Relaxed surfaces of Zr5VSb2 (I4/mcm)

Miller indices refer to the conventional cell with roughly a = 11.2 Å, c = 5.6 Å. A slab's termination, or an adsorbate's site, needn't be the most stable one. Unless it was free, the lattice is the bulk crystal's, which may come from another functional.

A (100) slab (8 Sb, 4 V and 20 Zr atoms, net moment 1.6 μB), relaxed in r2SCAN:
32
Lattice="5.5808 0 0 0 11.1672 0 0 0 25.2098" pbc="T T F"
Zr 5.58 0.785 7.783
Zr 2.791 10.382 7.783
Sb 5.58 3.642 7.966
Sb 2.791 7.525 7.966
Zr 2.791 2.319 8.949
Zr 0 8.848 8.949
Zr 1.395 5.584 9.672
Zr 4.186 5.584 9.673
V 1.395 0 9.889
V 4.186 0 9.889
Zr 0 2.289 10.718
Zr 2.79 8.879 10.718
Sb 2.79 3.804 11.56
Sb 0 7.364 11.56
Zr 2.79 0.856 12.148
Zr 0 10.312 12.148
Zr 0 4.728 13.062
Zr 2.791 6.439 13.062
Sb 0 1.78 13.65
Sb 2.791 9.387 13.65
Zr 2.79 3.295 14.492
Zr 0 7.872 14.492
V 1.395 5.584 15.321
V 4.186 5.584 15.321
Zr 1.395 0 15.537
Zr 4.186 0 15.537
Zr 0 3.264 16.26
Zr 2.79 7.903 16.26
Sb 2.79 1.941 17.244
Sb 0.001 9.226 17.244
Zr 2.79 4.798 17.426
Zr 0.001 6.369 17.426

A (110) slab (8 Sb, 4 V and 20 Zr atoms, net moment 1.4 μB), relaxed in r2SCAN with the first 13 atoms held:
32
Lattice="5.5808 0 0 2.7904 7.8964 0 0 0 29.0742" pbc="T T F"
Zr 5.581 1.042 11.959
Zr 5.581 6.855 11.959
Sb 2.79 1.388 13.678
Zr 1.395 3.948 13.678
Zr 4.186 3.948 13.678
Sb 2.79 6.508 13.678
Zr 5.581 1.042 15.396
Zr 5.581 6.855 15.396
Sb 5.581 3.948 16.238
Zr 2.79 2.23 16.585
Zr 2.79 5.667 16.585
V 1.395 0 17.626
V 4.186 0 17.626
Zr 2.789 0.928 7.698
Zr 2.792 6.968 7.698
Sb 2.79 3.948 8.057
Zr 5.582 2.182 8.775
Zr 5.58 5.714 8.775
V 1.395 0 9.778
V 4.186 0 9.78
Zr 2.79 2.269 10.726
Zr 2.79 5.628 10.726
Sb 5.581 3.948 11.123
Zr 5.586 2.224 18.652
Zr 5.575 5.672 18.652
Sb 2.79 3.948 18.979
Zr 2.794 1.05 19.95
Zr 2.786 6.846 19.95
Sb 5.578 1.407 21.548
Zr 4.192 3.947 21.467
Zr 6.97 3.95 21.467
Sb 5.583 6.489 21.548

A (310) slab (12 Sb, 6 V and 30 Zr atoms, net moment 0.2 μB), relaxed in r2SCAN with the first 23 atoms held:
48
Lattice="5.5808 0 0 2.7904 17.6568 0 0 0 27.4333" pbc="T T F"
Zr 5.581 6.997 11.482
Zr 5.581 16.054 11.939
Zr 2.79 8.591 12.013
Zr 1.395 1.766 12.176
Zr 4.186 1.766 12.176
Zr 5.581 12.597 12.339
Zr 2.79 5.134 12.413
Zr 2.79 14.191 12.871
Sb 2.79 17.133 13.321
Sb 2.79 11.215 13.418
V 1.395 7.063 13.942
V 4.186 7.063 13.942
Zr 5.581 9.523 13.876
Zr 5.581 4.603 14.007
Sb 2.79 2.91 14.466
Sb 5.581 14.649 14.563
Zr 5.581 17.591 15.013
Zr 5.581 1.528 15.544
Zr 2.79 8.991 15.47
Zr 4.186 12.36 15.708
Zr 6.976 12.36 15.708
Zr 2.79 5.534 15.871
Zr 2.79 15.728 15.945
Sb 2.792 11.191 7.447
Zr 2.794 13.987 8.218
Zr 1.426 8.921 8.73
Zr 4.154 8.923 8.738
Zr 5.581 12.168 8.837
Zr 5.579 15.557 8.761
Sb 2.79 0.571 9.849
Sb 2.791 6.57 9.799
Zr 2.792 16.629 10.334
Zr 2.792 11.636 10.492
V 4.176 14.099 10.453
V 6.987 14.099 10.453
Sb 5.583 10.006 10.96
Sb 5.58 4.088 11.087
Zr 5.579 7.142 16.235
Sb 5.577 9.998 16.846
Sb 5.577 4.249 17.166
Zr 2.79 2.405 17.342
V 4.198 17.642 17.405
V 6.965 17.642 17.405
Zr 5.581 15.157 17.571
Sb 2.79 13.542 18.043
Zr 5.581 1.758 18.841
Zr 2.79 16.198 19.165
Zr 2.791 0.146 19.615

A (210) slab (20 Sb, 10 V and 50 Zr atoms, net moment 4.1 μB), relaxed in r2SCAN with the first 46 atoms held:
80
Lattice="5.5808 0 0 0 24.9705 0 0 0 30.7394" pbc="T T F"
Sb 0 4.925 12.494
Zr 2.79 20.688 12.5
Zr 2.79 24.167 12.592
Zr 2.79 12.538 13.021
Sb 0 10.798 13.235
Zr 1.395 2.497 13.304
Zr 4.186 2.497 13.304
V 1.395 14.982 13.304
V 4.186 14.982 13.304
Zr 0 22.19 13.251
Zr 0 7.774 13.356
Sb 0 19.167 13.372
Zr 2.79 17.427 13.587
Zr 2.79 5.798 14.015
Sb 0 0.069 14.113
Zr 2.79 9.277 14.107
Zr 0 13.196 14.997
Sb 2.79 22.405 14.991
Zr 0 16.675 15.089
Zr 0 5.047 15.518
Sb 2.79 3.307 15.732
Zr 2.79 14.699 15.748
V 1.395 7.491 15.801
V 4.186 7.491 15.801
Zr 1.395 19.976 15.801
Zr 4.186 19.976 15.801
Zr 2.79 0.283 15.853
Sb 2.79 11.676 15.869
Zr 0 9.936 16.084
Zr 0 23.277 16.512
Zr 0 1.786 16.605
Sb 2.79 17.548 16.61
Zr 2.79 5.705 17.494
Sb 0 14.914 17.488
Zr 2.79 9.184 17.587
Zr 2.79 22.526 18.015
Zr 0 7.208 18.245
Sb 0 20.786 18.229
V 1.395 0 18.298
V 4.186 0 18.298
Zr 1.395 12.485 18.298
Zr 4.186 12.485 18.298
Sb 0 4.185 18.366
Zr 0 17.762 18.35
Zr 2.79 2.445 18.581
Zr 2.79 15.786 19.009
Sb 5.573 19.999 7.451
Zr 1.363 17.583 8.425
Zr 4.194 17.575 8.384
Zr 5.574 22.647 8.623
Zr 2.788 20.757 8.977
Sb 5.574 15.116 9.107
Zr 2.787 24.123 9.379
Sb 2.782 12.407 10.012
Zr 0.002 19.996 10.535
Sb 2.79 1.645 10.831
Zr 2.786 15.247 10.763
Sb 2.796 18.306 10.773
Zr 1.409 10.003 10.879
Zr 4.151 10.017 10.904
V 1.39 22.439 10.851
V 4.198 22.438 10.85
Zr 5.579 24.958 11.077
Zr 5.577 13.274 11.42
Sb 2.785 7.561 11.645
Zr 5.576 16.76 11.627
Sb 0.007 9.989 19.096
Zr 2.791 19.34 19.11
Zr 5.579 1.563 19.943
Zr 5.58 23.208 19.895
Zr 0 15.016 20.54
Zr 2.792 24.748 20.55
V 1.386 17.506 20.712
V 4.196 17.505 20.713
Sb 2.791 13.333 20.78
Zr 0 19.899 21.011
Sb 2.788 21.781 21.105
Zr 2.79 15.819 22.243
Zr 2.789 19.057 22.398
Zr 0.001 17.364 22.926

A (110) slab (16 Sb, 8 V and 40 Zr atoms, net moment 2.5 μB), relaxed in r2SCAN:
64
Lattice="5.5808 0 0 0 15.7927 0 0 0 30.7927" pbc="T T F"
Sb 2.793 9.236 7.514
Sb 2.788 14.453 7.514
Zr 1.417 11.841 7.638
Zr 4.164 11.848 7.638
Zr 0.006 8.939 9.176
Zr 5.575 14.75 9.176
Zr 2.783 0.938 9.355
Zr 2.797 6.958 9.355
Sb 2.79 3.948 9.773
Sb 0 11.845 10.119
Zr 2.793 10.133 10.444
Zr 2.788 13.556 10.444
Zr 5.568 2.156 10.476
Zr 0.013 5.74 10.476
V 1.381 7.906 11.454
V 4.197 7.91 11.46
V 1.383 15.779 11.46
V 4.2 15.783 11.454
Zr 2.787 2.261 12.425
Zr 2.794 5.635 12.425
Zr 0 10.112 12.517
Zr 0 13.577 12.517
Sb 0 3.948 12.819
Sb 2.79 11.845 12.865
Zr 5.58 1.044 13.67
Zr 0.001 6.853 13.67
Zr 2.79 8.935 13.669
Zr 2.791 14.754 13.669
Sb 2.789 1.386 15.36
Zr 1.401 3.948 15.374
Zr 4.18 3.948 15.374
Sb 2.792 6.51 15.36
Sb 0.001 9.282 15.433
Zr 1.389 11.844 15.419
Zr 4.192 11.845 15.419
Sb 5.58 14.407 15.433
Zr 0.001 1.039 17.124
Zr 5.58 6.858 17.124
Zr 2.792 8.94 17.123
Zr 2.789 14.749 17.123
Sb 0 3.948 17.928
Sb 2.79 11.845 17.973
Zr 2.791 2.216 18.276
Zr 2.79 5.681 18.276
Zr 0.003 10.158 18.368
Zr 5.578 13.532 18.368
V 1.41 0.009 19.339
V 4.174 0.014 19.333
V 1.407 7.883 19.333
V 4.171 7.887 19.339
Zr 5.579 2.237 20.349
Zr 0.002 5.659 20.349
Zr 2.803 10.053 20.317
Zr 2.778 13.636 20.317
Sb 2.79 3.948 20.674
Sb 0 11.845 21.019
Zr 0.007 8.834 21.438
Zr 5.574 14.855 21.438
Zr 2.785 1.042 21.616
Zr 2.796 6.854 21.616
Zr 1.373 3.945 23.155
Zr 4.208 3.951 23.155
Sb 5.578 1.339 23.279
Sb 0.002 6.557 23.279
